Relaxed point defects in Ti3Pd12Hg (P4/mmm)

Each is one defect in a periodic cell, named by the atoms that it adds and removes. Nearby atoms may have rearranged, and its site needn't be the most stable one. Unless it was free, the lattice is the bulk crystal's, which may come from another functional.

One interstitial C atom (CHg2Pd24Ti6), relaxed in r2SCAN with the lattice free:
33
Lattice="-3.9402 -3.9402 0 -3.9402 0 15.8575 0 0 -31.715" pbc="T T T"
Pd -3.938 -1.986 -21.676
Pd -1.96 -0.008 -21.676
Pd -3.938 -2.064 -17.802
Pd -1.882 -0.008 -17.802
Pd -5.908 -1.978 -15.818
Ti -3.938 -0.008 -15.726
Pd -3.938 -1.987 -13.905
Pd -1.959 -0.008 -13.905
Pd -5.908 -1.978 -11.986
Ti -3.938 -0.008 -11.841
Pd -3.938 -1.978 -10.085
Pd -1.968 -0.008 -10.085
Hg -3.938 -0.008 -7.963
Pd -5.908 -1.978 -7.943
Pd -3.938 -1.97 -5.818
Pd -1.976 -0.008 -5.818
Ti -3.938 -0.008 -4.079
Pd -5.908 -1.978 -3.913
Pd -3.938 -1.892 -1.945
Pd -2.054 -0.008 -1.945
Pd -5.908 -1.978 0.04
Ti -3.938 -0.008 0.093
Pd -3.938 -1.969 1.953
Pd -1.977 -0.008 1.953
Pd -5.908 -1.978 3.871
Ti -3.938 -0.008 4.033
Pd -3.938 -1.978 5.772
Pd -1.968 -0.008 5.772
Pd -5.908 -1.978 7.914
Hg -3.938 -0.008 7.903
Ti -3.938 -0.008 11.761
Pd -5.908 -1.978 11.944
C -3.938 -0.008 13.91
